Relaxed surfaces of ScNiAs (F-43m)

Miller indices refer to the conventional cell with roughly a = 5.8 Å. A slab's termination, or an adsorbate's site, needn't be the most stable one. Unless it was free, the lattice is the bulk crystal's, which may come from another functional.

A (110) slab (4 As, 4 Ni and 4 Sc atoms), relaxed in RPBE:
12
Lattice="4.1645 0 0 0 5.8895 0 0 0 21.1468" pbc="T T F"
As 0 0.025 7.405
Sc 0 2.991 7.483
Ni 2.082 1.435 7.566
As 2.082 2.96 9.49
Ni 0 4.374 9.536
Sc 2.082 5.885 9.516
Ni 2.082 1.429 11.61
Sc 0 2.94 11.631
As 0 0.015 11.657
Ni 0 4.379 13.581
Sc 2.082 0.046 13.664
As 2.082 2.97 13.742

A (110) slab with H added as an adsorbate (8 As, 1 H, 8 Ni and 8 Sc atoms), relaxed in RPBE with the first 12 atoms held:
25
Lattice="4.1645 5.8895 0 -4.1645 5.8895 0 0 0 21.1468" pbc="T T F"
As 0 0.025 6.155
Sc 0 2.991 6.233
As 0 5.914 6.155
Sc 0 8.88 6.233
Ni -2.082 7.324 6.316
Ni 2.082 7.324 6.316
As -2.082 2.96 8.24
As 2.082 2.96 8.24
Ni 0 4.374 8.286
Sc -2.082 5.885 8.266
Sc 2.082 5.885 8.266
Ni 0 10.264 8.286
As 0 5.873 10.34
As -0.001 0.024 10.439
Sc 0 2.933 10.393
Ni -2.071 7.325 10.373
Ni 2.07 7.326 10.372
Sc 0 8.833 10.376
Ni 0 10.27 12.332
As -2.077 2.993 12.428
As 2.076 2.993 12.428
Ni -0.002 4.401 12.443
Sc -1.988 5.969 12.474
Sc 1.986 5.968 12.473
H 0.002 5.63 13.513
